Relaxed structures from a DFT study of O on C's site at the Si core of the 30° Shockley partial in SiC (F-43m)

They can include metastable forms and reference structures, such as a clean host or a free molecule. Learned potentials proposed many of the starting structures, and made any amorphous part.

The defect in the dipole's cell (C287OSi288), relaxed in r2SCAN:
576
Lattice="16.4965 -15.1155 0.7512 15.6266 15.1155 -0.6638 0 0 12.3218" pbc="T T T"
C 9.605 7.224 -0.279
Si 20.345 5.345 -0.157
C 20.322 7.225 -0.167
Si 11.401 7.85 -0.198
Si 22.092 7.86 -0.22
C 11.416 9.747 -0.188
C 16.86 2.197 -0.051
Si 13.274 2.824 -0.092
Si 18.625 2.829 -0.071
C 13.223 4.709 -0.145
C 18.576 4.713 -0.119
Si 15.005 5.336 -0.123
C 14.985 7.224 -0.138
Si 16.766 7.85 -0.13
C 16.768 9.736 -0.109
Si 13.212 10.371 -0.118
Si 18.545 10.362 -0.124
C 18.564 12.247 -0.073
Si 11.668 0.3 0.042
Si 16.947 0.311 0.036
C 13.251 12.265 -0.049
Si 15.052 12.9 -0.025
C 9.974 -0.362 0.116
Si 9.988 -2.251 0.231
Si 20.65 -2.19 0.181
C 22.514 -5.346 0.31
C 24.315 -2.799 0.308
O 26.234 -0.634 0.303
Si 8.251 -4.813 0.371
Si 24.304 -4.71 0.372
C 8.272 -2.993 0.362
C 6.462 -5.39 0.457
Si 26.132 -2.289 0.489
Si 4.701 -2.234 0.548
C 4.729 -0.337 0.658
Si 3.04 0.318 0.744
C 31.646 -0.318 0.845
Si 29.879 0.325 0.899
C 3.232 2.209 0.915
Si 5.054 2.819 0.974
C 5.096 4.712 1.058
Si 26.531 2.895 1.177
C 26.553 4.771 1.18
Si 6.902 5.316 1.187
Si 8.706 7.869 1.234
C 7.365 -0.5 1.26
C 8.784 2.145 1.317
C 24.767 2.36 1.293
C 10.525 4.7 1.325
Si 23 5.387 1.302
C 22.985 7.256 1.303
Si 10.566 2.808 1.383
Si 21.285 2.842 1.417
C 15.905 4.71 1.426
C 21.242 4.726 1.375
Si 12.314 5.333 1.377
Si 17.68 5.339 1.419
C 12.303 7.226 1.355
C 17.658 7.223 1.406
Si 19.433 7.85 1.382
Si 14.091 7.853 1.398
C 14.101 9.744 1.42
C 19.429 9.731 1.398
Si 15.888 10.371 1.44
C 23.213 -0.31 1.516
C 14.184 2.195 1.472
C 19.527 2.203 1.473
Si 15.956 2.825 1.475
C 15.924 12.261 1.499
Si 17.712 12.895 1.492
C 12.528 -0.324 1.619
C 17.862 -0.317 1.587
Si 8.999 0.269 1.571
Si 14.284 0.31 1.583
Si 19.625 0.319 1.56
C 14.387 -12.898 1.711
Si 16.176 -12.271 1.678
C 16.228 -10.38 1.736
Si 18.015 -9.754 1.744
Si 16.224 -4.716 1.739
C 16.18 -2.831 1.688
Si 12.611 -2.208 1.707
Si 17.952 -2.201 1.684
Si 12.693 -9.73 1.789
C 12.693 -7.85 1.803
C 18.032 -7.863 1.766
Si 14.467 -7.227 1.769
Si 19.82 -7.238 1.799
C 14.449 -5.343 1.755
C 19.815 -5.345 1.779
Si 10.888 -4.732 1.819
Si 21.604 -4.711 1.825
C 10.856 -2.85 1.782
C 21.579 -2.819 1.76
Si 7.356 -2.302 1.842
Si 23.367 -2.164 1.783
Si 24.854 0.587 1.798
C 23.413 -7.889 1.915
Si 9.136 -7.245 1.904
C 9.125 -5.376 1.913
C 25.212 -5.332 1.954
Si 5.574 -4.763 2.011
C 5.587 -2.891 2.037
Si 27.007 -4.706 2.081
C 27.016 -2.77 2.119
Si 5.793 0.274 2.114
Si 28.836 -2.179 2.233
C 2.174 -0.325 2.274
Si 0.423 0.318 2.321
C 28.901 -0.28 2.391
C 5.986 2.153 2.505
Si 27.143 0.472 2.634
C 27.385 2.33 2.728
Si 25.663 5.394 2.748
Si 7.815 2.744 2.779
C 7.812 4.663 2.764
C 23.881 4.806 2.835
Si 9.606 5.319 2.837
C 9.607 7.228 2.8
Si 23.898 2.948 2.862
C 13.221 4.706 2.934
Si 20.347 5.348 2.92
C 14.987 7.224 2.941
C 20.325 7.23 2.911
Si 11.399 7.863 2.875
Si 16.769 7.852 2.949
Si 22.095 7.87 2.858
C 11.409 9.771 2.883
C 11.484 2.183 2.966
C 16.862 2.197 3.026
C 22.174 2.225 2.96
Si 13.268 2.818 2.99
Si 18.627 2.83 3.005
C 18.578 4.715 2.959
Si 15.004 5.335 2.956
C 16.775 9.741 2.969
Si 13.207 10.386 2.953
Si 18.556 10.367 2.954
C 13.236 12.283 3.014
C 18.596 12.259 3.002
Si 15.039 12.904 3.047
C 15.199 -0.319 3.128
C 20.52 -0.308 3.121
Si 11.587 0.302 3.133
Si 16.955 0.312 3.111
Si 22.278 0.333 3.056
C 17.053 -12.902 3.204
Si 18.851 -12.275 3.213
C 13.515 -2.837 3.246
C 18.865 -2.829 3.248
Si 15.277 -2.204 3.216
C 9.791 -0.342 3.216
Si 13.533 -12.231 3.282
C 18.903 -10.383 3.285
C 13.575 -10.35 3.316
Si 20.7 -9.764 3.338
Si 15.351 -9.736 3.287
C 15.359 -7.851 3.306
Si 17.139 -7.229 3.303
C 11.788 -5.352 3.345
C 17.126 -5.342 3.288
Si 13.555 -4.719 3.296
Si 18.907 -4.716 3.303
Si 9.944 -2.218 3.315
Si 20.644 -2.191 3.261
C 10.034 -7.858 3.418
C 20.721 -7.866 3.354
Si 11.804 -7.229 3.356
Si 22.516 -7.24 3.428
C 22.523 -5.33 3.394
C 24.328 -2.747 3.412
C 6.455 -5.371 3.536
Si 8.217 -4.733 3.456
Si 24.316 -4.677 3.462
C 8.179 -2.815 3.454
Si 4.763 -2.242 3.622
Si 26.159 -2.151 3.715
C 4.941 -0.349 3.712
Si 3.138 0.304 3.802
C 31.619 -0.316 3.913
Si 29.86 0.334 3.97
C 3.257 2.198 3.987
Si 5.07 2.809 4.047
Si 24.734 0.57 4.108
C 5.103 4.708 4.13
C 26.373 -0.297 4.162
Si 26.534 2.957 4.283
C 26.546 4.812 4.284
Si 6.905 5.316 4.264
Si 8.707 7.871 4.314
C 8.751 2.126 4.416
C 24.78 2.394 4.407
C 10.518 4.691 4.406
Si 22.993 5.399 4.389
C 12.3 7.226 4.428
C 22.982 7.265 4.385
C 14.187 2.194 4.549
Si 10.553 2.795 4.47
Si 21.273 2.847 4.498
C 15.907 4.709 4.504
C 21.237 4.731 4.456
Si 12.311 5.33 4.454
Si 17.681 5.338 4.498
C 17.658 7.222 4.486
Si 19.433 7.849 4.462
Si 14.09 7.853 4.472
C 14.1 9.746 4.49
C 19.427 9.729 4.482
Si 15.889 10.371 4.514
Si 14.289 0.309 4.644
Si 19.603 0.32 4.643
C 19.518 2.205 4.553
Si 15.958 2.824 4.553
C 15.926 12.263 4.567
Si 17.716 12.896 4.56
C 12.536 -0.327 4.667
C 17.848 -0.317 4.668
C 23.172 -0.276 4.652
C 14.393 -12.891 4.788
Si 16.178 -12.266 4.758
C 16.229 -10.376 4.817
Si 18.016 -9.749 4.826
C 18.033 -7.859 4.847
C 14.449 -5.34 4.838
Si 16.223 -4.715 4.821
C 10.857 -2.854 4.837
C 16.177 -2.831 4.771
C 21.574 -2.811 4.844
Si 12.612 -2.211 4.774
Si 17.947 -2.201 4.765
Si 8.928 0.262 4.823
Si 12.695 -9.715 4.875
C 12.695 -7.84 4.889
Si 14.469 -7.222 4.852
Si 19.821 -7.235 4.881
C 19.816 -5.342 4.861
Si 10.889 -4.733 4.887
Si 21.604 -4.705 4.907
Si 23.358 -2.142 4.881
C 23.416 -7.888 4.994
Si 9.135 -7.242 4.967
C 9.125 -5.377 4.959
C 25.218 -5.332 5.036
Si 5.572 -4.767 5.103
C 5.574 -2.9 5.149
Si 7.335 -2.295 5.103
Si 27.02 -4.721 5.176
C 27.057 -2.829 5.249
Si 28.869 -2.202 5.331
C 2.19 -0.323 5.313
Si 0.436 0.318 5.371
Si 5.717 0.29 5.365
C 28.999 -0.307 5.516
Si 27.247 0.349 5.645
C 5.953 2.177 5.602
C 7.338 -0.488 5.681
C 27.38 2.245 5.767
C 7.806 4.67 5.846
Si 25.65 5.413 5.837
Si 7.796 2.757 5.87
Si 23.887 2.94 5.937
C 23.873 4.804 5.918
Si 9.604 5.318 5.918
C 9.608 7.225 5.879
Si 22.092 7.864 5.942
C 11.501 2.184 6.043
C 22.159 2.232 6.039
C 13.225 4.708 6.011
C 18.575 4.714 6.041
Si 15.005 5.336 6.035
Si 20.343 5.347 6.003
C 14.986 7.224 6.018
C 20.322 7.227 5.994
Si 11.404 7.849 5.957
Si 16.767 7.85 6.028
C 11.424 9.743 5.966
C 16.769 9.737 6.047
Si 13.218 10.369 6.034
Si 18.546 10.362 6.034
Si 22.241 0.345 6.136
C 16.858 2.197 6.109
Si 13.275 2.823 6.067
Si 18.622 2.829 6.088
C 18.564 12.248 6.083
C 13.268 12.26 6.1
Si 15.066 12.898 6.129
C 15.18 -0.319 6.211
C 20.495 -0.304 6.197
Si 11.67 0.3 6.202
Si 16.943 0.311 6.194
C 17.061 -12.903 6.277
Si 18.858 -12.276 6.287
C 13.504 -2.832 6.328
C 18.858 -2.831 6.328
Si 15.269 -2.203 6.298
Si 20.632 -2.189 6.341
C 9.975 -0.362 6.277
Si 13.528 -12.256 6.351
C 13.568 -10.367 6.396
C 18.906 -10.384 6.36
Si 20.703 -9.768 6.415
Si 15.348 -9.744 6.368
C 15.357 -7.857 6.387
C 20.722 -7.87 6.433
Si 11.798 -7.221 6.44
Si 17.138 -7.232 6.384
C 11.778 -5.343 6.428
C 17.124 -5.345 6.369
Si 13.549 -4.716 6.377
Si 18.904 -4.718 6.383
Si 9.988 -2.251 6.392
C 10.02 -7.834 6.506
Si 22.516 -7.244 6.507
C 22.52 -5.335 6.474
Si 8.252 -4.812 6.532
Si 24.315 -4.685 6.54
C 8.272 -2.992 6.524
C 24.322 -2.762 6.488
C 6.462 -5.388 6.618
Si 4.702 -2.234 6.706
Si 26.149 -2.17 6.786
C 4.73 -0.337 6.816
Si 3.041 0.318 6.9
C 31.686 -0.322 6.996
Si 29.938 0.32 7.045
C 26.295 -0.282 7.121
C 3.233 2.209 7.075
Si 5.055 2.818 7.135
C 5.096 4.711 7.218
Si 26.522 2.909 7.323
C 26.543 4.777 7.348
Si 6.902 5.315 7.348
C 7.365 -0.5 7.421
C 24.751 2.36 7.444
Si 8.708 7.864 7.393
C 8.784 2.143 7.477
Si 10.566 2.806 7.543
C 10.525 4.696 7.484
C 21.235 4.732 7.54
Si 12.315 5.327 7.534
Si 22.991 5.4 7.47
C 12.306 7.214 7.509
C 22.981 7.265 7.471
Si 19.432 7.851 7.543
C 14.184 2.195 7.633
C 19.517 2.205 7.637
Si 15.956 2.824 7.636
Si 21.271 2.849 7.581
C 15.905 4.71 7.586
Si 17.68 5.339 7.58
C 17.657 7.223 7.567
Si 14.093 7.846 7.555
C 14.106 9.736 7.574
C 19.428 9.732 7.56
Si 15.891 10.367 7.598
C 23.086 -0.311 7.668
Si 8.999 0.268 7.732
Si 14.285 0.31 7.745
Si 19.6 0.32 7.725
C 15.933 12.257 7.657
Si 17.718 12.893 7.652
Si 16.186 -12.27 7.836
Si 17.944 -2.203 7.846
C 12.528 -0.324 7.781
C 17.846 -0.318 7.751
Si 24.723 0.536 7.757
C 14.406 -12.9 7.861
C 16.232 -10.38 7.896
Si 18.017 -9.754 7.905
C 18.032 -7.864 7.927
Si 14.465 -7.228 7.93
C 14.447 -5.345 7.916
C 19.811 -5.348 7.94
Si 16.221 -4.718 7.9
C 10.856 -2.849 7.944
C 16.175 -2.833 7.85
C 21.557 -2.826 7.922
Si 12.611 -2.208 7.869
Si 23.334 -2.162 7.941
Si 12.69 -9.73 7.951
C 12.691 -7.851 7.965
Si 19.819 -7.24 7.96
Si 10.888 -4.73 7.982
Si 21.598 -4.715 7.986
Si 7.356 -2.302 8.003
C 23.414 -7.891 8.075
Si 9.134 -7.239 8.072
C 9.123 -5.372 8.079
C 25.221 -5.34 8.112
Si 5.573 -4.762 8.173
Si 27.028 -4.741 8.244
C 5.585 -2.89 8.198
C 27.074 -2.85 8.303
Si 5.791 0.273 8.274
Si 28.887 -2.222 8.396
C 2.188 -0.327 8.435
Si 0.443 0.314 8.482
C 29.041 -0.327 8.553
Si 27.312 0.327 8.614
C 5.985 2.151 8.666
C 27.384 2.226 8.82
Si 7.814 2.741 8.94
C 7.811 4.658 8.925
Si 25.661 5.384 8.913
Si 23.892 2.947 9.011
C 23.877 4.801 8.996
Si 9.605 5.312 8.996
C 9.607 7.216 8.959
Si 11.406 7.835 9.033
Si 22.093 7.872 9.024
C 11.427 9.721 9.038
C 11.484 2.182 9.127
C 22.167 2.223 9.119
C 13.22 4.704 9.096
C 18.576 4.715 9.123
Si 15.003 5.334 9.118
Si 20.344 5.35 9.086
C 14.986 7.223 9.103
C 20.323 7.232 9.075
Si 16.768 7.851 9.111
C 16.774 9.74 9.132
Si 13.217 10.358 9.114
Si 18.555 10.367 9.117
Si 22.233 0.328 9.22
C 16.861 2.197 9.191
Si 13.268 2.817 9.151
Si 18.624 2.831 9.171
C 13.264 12.25 9.178
C 18.595 12.259 9.166
Si 15.059 12.892 9.211
C 15.197 -0.32 9.293
C 20.494 -0.312 9.29
Si 11.586 0.301 9.295
Si 16.953 0.311 9.278
C 17.057 -12.905 9.365
Si 13.53 -12.264 9.421
Si 18.853 -12.276 9.375
C 18.903 -10.385 9.446
Si 15.346 -9.748 9.446
C 17.121 -5.347 9.449
C 13.513 -2.839 9.408
C 18.856 -2.834 9.41
Si 15.275 -2.205 9.379
Si 20.631 -2.197 9.425
C 9.791 -0.342 9.378
C 13.568 -10.375 9.472
Si 20.699 -9.766 9.499
C 15.355 -7.86 9.466
C 20.719 -7.869 9.514
Si 11.802 -7.234 9.519
Si 17.135 -7.235 9.464
C 11.786 -5.356 9.507
Si 13.553 -4.722 9.458
Si 18.902 -4.721 9.464
Si 9.943 -2.218 9.477
C 10.032 -7.866 9.584
Si 22.515 -7.245 9.587
C 22.521 -5.337 9.552
Si 8.215 -4.731 9.62
Si 24.317 -4.691 9.614
C 8.177 -2.814 9.616
C 24.334 -2.763 9.554
C 6.453 -5.37 9.701
Si 4.763 -2.242 9.785
Si 26.186 -2.209 9.828
C 4.941 -0.349 9.876
Si 3.139 0.302 9.968
C 26.443 -0.337 10.093
C 31.656 -0.327 10.082
Si 29.912 0.309 10.128
Si 24.787 0.515 10.108
C 3.255 2.196 10.151
Si 5.069 2.807 10.209
C 5.1 4.704 10.291
Si 26.537 2.88 10.408
C 26.555 4.755 10.431
Si 6.903 5.311 10.424
C 24.786 2.327 10.525
C 22.982 7.258 10.547
Si 8.704 7.857 10.471
C 8.749 2.125 10.577
Si 10.552 2.793 10.631
C 10.517 4.689 10.569
C 21.238 4.727 10.619
Si 12.31 5.325 10.619
Si 22.996 5.39 10.553
C 12.3 7.218 10.596
C 17.656 7.222 10.649
Si 14.09 7.847 10.639
Si 19.431 7.849 10.625
C 19.425 9.729 10.645
C 14.186 2.194 10.712
C 19.522 2.204 10.719
Si 15.957 2.824 10.717
Si 21.279 2.842 10.664
C 15.905 4.71 10.668
Si 17.679 5.338 10.661
C 14.101 9.739 10.661
Si 15.888 10.368 10.681
C 15.927 12.259 10.738
Si 17.715 12.895 10.727
C 12.535 -0.327 10.829
C 17.854 -0.318 10.839
C 23.22 -0.286 10.764
Si 14.288 0.309 10.808
Si 19.612 0.319 10.819
C 14.389 -12.911 10.943
Si 16.175 -12.273 10.918
C 16.177 -2.833 10.934
Si 12.611 -2.212 10.936
Si 17.947 -2.203 10.93
C 16.225 -10.383 10.977
Si 18.013 -9.753 10.986
Si 12.693 -9.739 11.032
C 12.692 -7.857 11.048
C 18.03 -7.863 11.007
Si 14.465 -7.231 11.012
Si 19.819 -7.238 11.041
C 14.447 -5.347 10.999
C 19.814 -5.345 11.02
Si 10.888 -4.736 11.048
Si 16.222 -4.719 10.983
C 10.856 -2.856 10.999
C 21.577 -2.817 10.998
Si 23.365 -2.156 11.02
Si 8.927 0.261 10.985
Si 9.135 -7.247 11.129
C 9.124 -5.38 11.121
Si 21.603 -4.711 11.064
C 23.412 -7.896 11.154
C 25.215 -5.353 11.189
Si 5.57 -4.767 11.266
Si 27.029 -4.775 11.311
C 5.573 -2.9 11.312
Si 7.333 -2.295 11.266
C 27.078 -2.91 11.353
Si 28.884 -2.242 11.477
C 2.188 -0.324 11.484
Si 0.433 0.314 11.546
Si 5.716 0.29 11.529
C 29.01 -0.346 11.65
Si 27.271 0.249 11.626
C 7.337 -0.489 11.844
C 5.953 2.176 11.765
C 27.356 2.147 11.93
Si 7.795 2.757 12.032
C 7.805 4.669 12.007
Si 25.66 5.387 11.988
Si 23.91 2.898 12.084
C 23.888 4.773 12.068
Si 9.603 5.318 12.08
C 11.5 2.184 12.205
C 22.179 2.218 12.197
Si 22.323 0.336 12.294
C 17.054 -12.906 12.442
C 15.182 -0.319 12.374
C 20.548 -0.305 12.364
Si 13.514 -12.289 12.512
Si 18.854 -12.278 12.451
C 18.903 -10.387 12.521
Si 15.341 -9.756 12.528
C 15.353 -7.865 12.547
Si 17.135 -7.236 12.545
C 17.124 -5.347 12.53
Si 13.549 -4.718 12.538
Si 18.907 -4.718 12.544
C 13.504 -2.834 12.489
C 18.869 -2.829 12.489
Si 15.27 -2.204 12.459
C 13.558 -10.391 12.555
Si 20.7 -9.771 12.576
C 20.718 -7.874 12.593
Si 11.798 -7.229 12.598
C 11.778 -5.349 12.587
C 10.024 -7.852 12.659
Si 22.511 -7.251 12.667
